Relaxed point defects in RbCuU2V2O12 (P21/c)

Each is one defect in a periodic cell, named by the atoms that it adds and removes. Nearby atoms may have rearranged, and its site needn't be the most stable one. Unless it was free, the lattice is the bulk crystal's, which may come from another functional.

N in place of one O atom (Cu4NO47Rb4U8V8, charge +1), loosely relaxed in r2SCAN:
72
Lattice="7.5893 -8.3178 0.0031 -7.5893 -8.3178 -0.0031 7.3209 0 -10.6507" pbc="T T T"
Rb 7.341 -8.399 -10.63
O 5.95 -5.271 -10.607
Cu 7.322 -4.147 -10.598
O 3.155 -9.55 -10.479
O 10.779 -9.602 -10.55
V 4.317 -5.36 -10.27
V 11.877 -5.383 -10.31
O 3.704 -11.972 -9.596
O 3.699 -3.683 -9.601
O 5.252 -8.603 -8.654
O 12.888 -8.578 -8.674
U 11.13 -8.161 -8.685
U 3.525 -8.114 -8.729
O 9.376 -7.74 -8.74
O 1.787 -7.639 -8.708
O 4.144 -14.209 -8.576
O 4.178 -5.908 -8.527
O 1.867 -12.797 -7.431
O 10.665 -10.061 -7.445
O 2.947 -9.978 -7.438
O 5.527 -3.483 -7.387
U 3.613 -12.36 -7.318
U 3.781 -3.94 -7.315
O 5.345 -11.88 -7.182
O 2.052 -4.454 -7.194
O 11.099 -7.857 -6.394
V 2.556 -9.708 -5.756
V 2.953 -1.24 -5.7
O 3.917 -13.778 -5.473
O 0.888 -9.75 -5.526
Cu -0.302 -8.427 -5.463
N 3.161 -7.914 -5.492
O 4.347 -5.319 -5.474
Rb -0.137 -4.311 -5.357
O 8.915 -9.596 -5.311
Cu 7.54 -8.48 -5.307
O 6.173 -7.363 -5.292
O -1.505 -7.123 -5.348
Rb 7.458 -4.268 -5.337
O 3.105 -11.293 -5.228
O 3.586 -2.816 -5.217
V 4.452 -15.381 -4.962
V 4.61 -6.904 -4.882
O 3.737 -8.841 -4.444
O -3.738 -8.743 -4.252
O 2.046 -4.656 -3.534
U 3.632 -12.639 -3.38
O 5.363 -12.13 -3.434
O 1.893 -13.129 -3.349
U 3.772 -4.188 -3.318
O -3.264 -6.539 -3.226
O 4.387 -6.541 -3.179
O 5.52 -3.778 -3.171
O 3.152 -10.71 -2.134
O 3.185 -2.361 -2.074
U -3.801 -8.416 -1.978
O -5.553 -7.981 -2.022
O 2.024 -8.003 -2.009
O -2.057 -8.863 -1.871
O 5.5 -8.93 -1.924
U 3.758 -8.474 -1.947
O 3.661 -12.928 -1.076
O 3.587 -4.603 -1.066
V 3.013 -11.249 -0.405
V -4.585 -11.205 -0.345
O 4.102 -7.024 -0.159
Cu -0.009 -12.495 -0.089
O 1.38 -11.393 -0.074
O -3.502 -7.007 -0.093
O -1.407 -13.579 -0.021
O 1.371 -3.023 -0.012
Rb 0.013 -0.038 -0.021

N in place of one O atom (Cu4NO47Rb4U8V8, charge +3), loosely relaxed in r2SCAN:
72
Lattice="7.5893 -8.3178 0.0031 -7.5893 -8.3178 -0.0031 7.3209 0 -10.6507" pbc="T T T"
Rb -0.226 -8.352 -10.641
Cu 7.335 -4.174 -10.608
O 10.798 -9.619 -10.51
O 3.129 -9.547 -10.508
V 4.32 -5.363 -10.295
V 11.895 -5.385 -10.305
O 3.729 -11.962 -9.608
O 3.708 -3.698 -9.604
U 3.534 -8.114 -8.808
O 5.246 -8.634 -8.722
U 11.135 -8.164 -8.652
O 9.386 -7.752 -8.738
O 1.805 -7.613 -8.727
O 4.133 -14.203 -8.574
O 12.896 -8.565 -8.598
O 4.213 -5.928 -8.558
O 1.763 -12.805 -7.605
O 5.566 -3.466 -7.469
U 3.498 -12.401 -7.356
O 10.678 -10.087 -7.411
O 2.913 -9.96 -7.442
U 3.834 -3.95 -7.339
O 5.195 -11.9 -7.05
O 2.132 -4.504 -7.13
O 11.042 -7.873 -6.382
V 2.43 -9.761 -5.801
V 3.028 -1.286 -5.673
O 0.799 -9.447 -5.632
Cu -0.446 -8.195 -5.642
O 3.634 -13.792 -5.465
O -1.616 -6.871 -5.468
O 4.522 -5.333 -5.494
Rb -0.132 -12.443 -5.365
O 2.712 -11.373 -5.271
N 3.525 -8.172 -5.336
O 6.343 -7.431 -5.264
Rb -0.134 -4.167 -5.329
O 9.007 -9.709 -5.178
Cu 7.727 -8.496 -5.178
O 3.73 -2.834 -5.219
V 4.361 -15.312 -4.989
V 4.825 -6.846 -4.833
O 3.585 -9.049 -4.352
O -3.643 -8.744 -4.282
O 5.164 -12.066 -3.576
O 2.134 -4.692 -3.591
U 3.47 -12.64 -3.366
O -3.328 -6.505 -3.255
U 3.825 -4.168 -3.302
O 1.751 -13.152 -3.22
O 4.526 -6.6 -3.175
O 5.572 -3.772 -3.119
O 3.097 -10.692 -2.097
O -5.56 -8.021 -2.094
O 3.203 -2.381 -2.086
U -3.805 -8.42 -2.011
O 2.112 -7.961 -1.979
O -2.059 -8.837 -1.879
O 5.541 -9.017 -1.837
U 3.813 -8.508 -1.835
O 3.632 -12.916 -1.077
O 3.616 -4.623 -1.07
V 2.998 -11.259 -0.378
V -4.569 -11.215 -0.352
Cu -0.002 -12.492 -0.08
O -3.517 -6.996 -0.135
O 4.149 -7.041 -0.136
O -1.387 -13.588 -0.006
O 1.372 -11.378 -0.015
Rb 0.034 -8.342 -0.006
O -1.373 -5.276 -0.007
O 1.392 -3.06 -0.022

N in place of one O atom (Cu4NO47Rb4U8V8, atomic moments summing to 0.8 μB), loosely relaxed in r2SCAN:
72
Lattice="7.5893 -8.3178 0.0031 -7.5893 -8.3178 -0.0031 7.3209 0 -10.6507" pbc="T T T"
O 5.934 -13.589 -10.604
O 5.944 -5.281 -10.627
Rb 7.319 -0.02 -10.643
O 3.202 -9.609 -10.536
O 10.785 -9.601 -10.51
V 4.304 -5.39 -10.293
V 11.885 -5.384 -10.263
O 3.685 -12.001 -9.585
O 3.689 -3.686 -9.589
O 5.292 -8.589 -8.655
U 3.531 -8.167 -8.7
U 11.121 -8.153 -8.676
O 1.769 -7.74 -8.749
O 9.359 -7.74 -8.724
O 12.879 -8.578 -8.645
O 4.148 -5.897 -8.556
O 4.133 -14.218 -8.535
O 3.068 -10.063 -7.441
O 10.644 -10.065 -7.424
O 1.893 -12.741 -7.307
U 3.649 -12.309 -7.286
O 1.914 -4.456 -7.297
U 3.67 -4.019 -7.298
O 5.414 -11.897 -7.237
O 5.424 -3.575 -7.248
O 11.083 -7.853 -6.377
N 3.522 -7.819 -6.398
V 2.907 -9.524 -5.7
V 2.891 -1.245 -5.699
O 3.973 -13.774 -5.453
O 8.828 -9.475 -5.358
O 1.264 -9.361 -5.371
O 4.03 -5.419 -5.427
Rb 7.459 -12.441 -5.318
Cu -0.126 -8.286 -5.289
Cu 7.467 -8.343 -5.331
O 6.086 -7.258 -5.347
O -1.51 -7.179 -5.253
Rb 7.439 -4.196 -5.327
O 3.376 -11.192 -5.208
O 3.374 -2.858 -5.198
V 4.445 -7.09 -4.957
V 4.429 -15.39 -4.938
O -3.767 -8.787 -4.265
O 3.868 -8.809 -4.244
O 1.908 -13.027 -3.429
U 3.667 -12.601 -3.361
O 1.92 -4.736 -3.435
O 5.43 -12.195 -3.325
U 3.682 -4.325 -3.344
O 5.44 -3.894 -3.297
O -3.345 -6.568 -3.217
O 4.234 -6.568 -3.191
O 3.185 -10.721 -2.103
O 3.176 -2.415 -2.108
U -3.819 -8.479 -1.968
U 3.782 -8.456 -1.963
O -5.578 -8.059 -2.007
O 2.017 -8.051 -2.012
O -2.055 -8.887 -1.914
O 5.544 -8.871 -1.886
O 3.626 -12.936 -1.068
O 3.608 -4.629 -1.053
V -4.585 -11.243 -0.377
V 3.011 -11.233 -0.369
O -3.486 -7.019 -0.145
O 4.094 -7.018 -0.112
Cu -0.008 -12.474 -0.002
O 1.371 -11.359 -0.045
Rb -0.002 -8.303 -0.004
Cu -0.009 -4.153 -0.007
O 1.363 -3.029 -0.042

N in place of one O atom (Cu4NO47Rb4U8V8, charge +2, atomic moments summing to 0.8 μB), loosely relaxed in r2SCAN:
72
Lattice="7.5893 -8.3178 0.0031 -7.5893 -8.3178 -0.0031 7.3209 0 -10.6507" pbc="T T T"
O 5.939 -13.579 -10.646
Rb 7.342 -8.355 -10.641
O 5.942 -5.281 -10.634
Cu 7.334 -4.184 -10.596
O 3.128 -9.551 -10.507
O 10.822 -9.623 -10.523
V 4.315 -5.366 -10.285
V 11.903 -5.388 -10.303
O 3.731 -11.968 -9.605
O 3.696 -3.707 -9.595
U 3.519 -8.124 -8.803
O 9.393 -7.766 -8.753
O 5.236 -8.634 -8.712
U 11.146 -8.174 -8.662
O 1.786 -7.632 -8.739
O 4.131 -14.213 -8.571
O 12.907 -8.572 -8.614
O 4.197 -5.936 -8.544
O 1.767 -12.809 -7.595
O 2.919 -9.976 -7.451
O 5.567 -3.478 -7.465
U 3.505 -12.405 -7.351
O 10.681 -10.091 -7.424
U 3.831 -3.951 -7.333
O 5.209 -11.916 -7.058
O 2.124 -4.498 -7.123
O 11.051 -7.877 -6.391
V 2.437 -9.76 -5.8
V 3.011 -1.281 -5.681
O 0.808 -9.459 -5.635
Cu -0.453 -8.218 -5.615
O 3.639 -13.796 -5.462
O 4.516 -5.32 -5.482
N 3.522 -8.129 -5.411
O -1.615 -6.885 -5.445
Rb 7.467 -4.147 -5.363
O 2.741 -11.373 -5.264
Rb -0.133 -4.166 -5.331
O 8.992 -9.716 -5.21
O 6.391 -7.337 -5.205
O 3.721 -2.83 -5.221
Cu 7.749 -8.453 -5.15
V 4.363 -15.324 -4.982
V 4.84 -6.838 -4.828
O 3.575 -9.01 -4.394
O -3.673 -8.741 -4.271
O 5.18 -12.078 -3.571
O 2.125 -4.675 -3.586
U 3.48 -12.641 -3.368
U 3.823 -4.163 -3.304
O 1.756 -13.149 -3.224
O 4.496 -6.585 -3.173
O -3.332 -6.507 -3.244
O 5.572 -3.773 -3.128
O 3.096 -10.693 -2.11
O -5.57 -8.026 -2.082
O 3.207 -2.378 -2.088
U -3.81 -8.418 -2.006
O 5.528 -9.006 -1.898
O -2.061 -8.831 -1.877
U 3.799 -8.503 -1.856
O 2.091 -7.96 -1.948
O 3.643 -12.915 -1.08
O 3.621 -4.624 -1.073
V 3.001 -11.26 -0.383
V -4.569 -11.225 -0.353
Cu 0.004 -12.483 -0.062
O -3.526 -7.002 -0.128
O 4.167 -7.048 -0.143
O 1.378 -11.367 -0.018
O 1.396 -3.08 -0.025
Rb 0.02 -0.037 -0.013
